Relaxed crystal structures

AlMoO3 (P21/c), relaxed in r2SCAN+U:
{"group": "P2_1/n", "cell": {"a": 5.064, "b": 5.342, "c": 7.324, "beta": 90.13}, "sites": [["Mo", "4e", 0.7493, 0.0354, 0.1051], ["Al", "4e", 0.7504, 0.4771, 0.8952], ["O", "4e", 0.63, 0.1253, 0.8294], ["O", "4e", 0.5908, 0.4035, 0.1391], ["O", "4e", 0.048, 0.2773, -0.0108]]}
